Relaxed structures: Ge/Si0.1875Ge0.75Sn0.0625 on Si0.03Ge0.97(001)

Each layer is strained to the substrate's lattice, and an alloy is one quasirandom cell.

Bulk Si0.1875Ge0.75Sn0.0625, strained in its (001) plane (24 Ge, 6 Si and 2 Sn atoms), relaxed in r2SCAN+rVV10:
32
Lattice="7.9818 0 0 0 7.9818 0 0 0 11.3504" pbc="T T T"
Ge 0.098 0 0.625
Ge 3.899 7.955 0.649
Si 4.004 4.019 0.75
Ge 7.969 3.993 0.73
Ge 2.02 4.01 2.116
Si 5.964 4.017 2.127
Ge 1.993 7.964 2.132
Sn 5.994 7.963 2.138
Ge 2 2.002 3.539
Ge 1.994 5.98 3.535
Ge 5.981 2.115 3.595
Si 5.985 5.869 3.586
Ge 3.99 5.964 4.937
Ge 7.98 5.959 4.932
Ge 0.01 2.019 4.988
Ge 3.979 2.014 4.996
Ge 0.027 4.017 6.392
Ge 3.961 4.014 6.397
Ge 0.005 7.952 6.363
Ge 3.983 7.955 6.369
Ge 1.991 4.023 7.83
Ge 5.988 4.095 7.756
Ge 5.984 7.871 7.761
Ge 1.995 7.954 7.834
Ge 1.975 2.024 9.241
Sn 6.005 1.996 9.249
Si 2 5.964 9.214
Si 5.983 5.979 9.214
Ge 3.981 5.939 10.598
Ge 0.011 5.966 10.575
Si 0.097 2.017 10.708
Ge 3.899 2.045 10.731

A superlattice of the two layers (84 Ge, 9 Si and 3 Sn atoms), relaxed in r2SCAN:
96
Lattice="7.9818 0 0 0 7.9818 0 0 0 33.9926" pbc="T T T"
Ge 0.018 3.988 0.732
Ge 3.974 3.992 0.728
Ge 4.009 7.977 0.673
Ge 7.965 7.98 0.663
Ge 5.989 0.003 2.11
Ge 1.997 3.995 2.149
Ge 5.986 3.985 2.122
Ge 1.993 7.974 2.078
Ge 1.996 1.979 3.525
Ge 5.987 1.991 3.535
Ge 1.995 6.001 3.536
Ge 5.988 5.988 3.529
Ge 0.003 1.989 4.946
Ge 3.989 1.988 4.947
Ge 3.993 5.992 4.947
Ge 7.981 5.991 4.948
Ge 0 0 6.366
Ge 3.992 -0.001 6.367
Ge 0.003 3.989 6.359
Ge 3.989 3.99 6.36
Ge 1.995 -0.001 7.779
Ge 5.988 0 7.776
Ge 1.995 3.991 7.78
Ge 5.988 3.99 7.777
Ge 1.995 1.993 9.195
Ge 5.988 1.99 9.191
Ge 1.995 5.988 9.195
Ge 5.988 5.991 9.191
Ge 3.994 1.99 10.605
Ge 7.98 1.988 10.61
Ge 3.994 5.992 10.605
Ge 7.981 5.994 10.61
Ge 0.004 0 12.044
Ge 3.989 0.001 12.031
Ge 4.002 3.992 12.004
Ge 7.973 3.991 12.008
Ge 1.998 3.991 13.391
Ge 5.986 3.994 13.434
Ge 2.004 0.003 13.467
Ge 5.98 0 13.453
Ge 2.004 2.038 14.844
Ge 2.003 5.947 14.837
Ge 5.981 2.005 14.856
Ge 5.981 5.98 14.863
Ge 0.006 2.027 16.25
Ge 3.988 2.053 16.28
Ge 3.979 5.933 16.28
Ge 0.015 5.96 16.253
Ge 0.079 0.005 17.603
Ge 3.914 0.005 17.605
Si 4.024 3.991 17.719
Ge 7.945 3.992 17.721
Ge 1.997 0.014 19.079
Ge 2.023 3.979 19.068
Si 5.957 4.015 19.12
Sn 5.987 7.963 19.126
Ge 1.998 2.002 20.521
Ge 1.999 5.981 20.463
Ge 5.978 2.115 20.582
Si 5.977 5.868 20.567
Ge 0.007 5.959 21.886
Ge 3.978 5.963 21.902
Ge 0.009 2.019 21.966
Ge 3.976 2.014 21.975
Ge 0.008 7.947 23.328
Ge 3.977 7.952 23.338
Ge 0.029 4.022 23.359
Ge 3.957 4.017 23.368
Ge 5.988 4.099 24.723
Ge 5.983 7.867 24.726
Ge 1.989 4.023 24.801
Ge 1.993 7.953 24.803
Ge 1.973 2.023 26.211
Sn 6.007 1.994 26.216
Si 1.999 5.966 26.18
Si 5.983 5.98 26.179
Ge 0.011 5.967 27.536
Ge 3.98 5.941 27.559
Si 0.099 2.015 27.678
Ge 3.896 2.043 27.701
Ge 0.101 7.977 28.941
Ge 7.972 3.998 29.041
Ge 3.897 7.95 28.967
Si 4.002 4.025 29.06
Ge 2.021 4.023 30.431
Si 5.964 4.023 30.426
Ge 1.992 7.952 30.454
Sn 5.995 7.958 30.452
Ge 2.001 2.006 31.831
Ge 5.98 2.125 31.887
Si 5.988 5.861 31.895
Ge 1.993 5.977 31.885
Ge 0.012 2.027 33.271
Ge 3.979 2.019 33.282
Ge 7.956 5.949 33.274
Ge 4.016 5.957 33.272
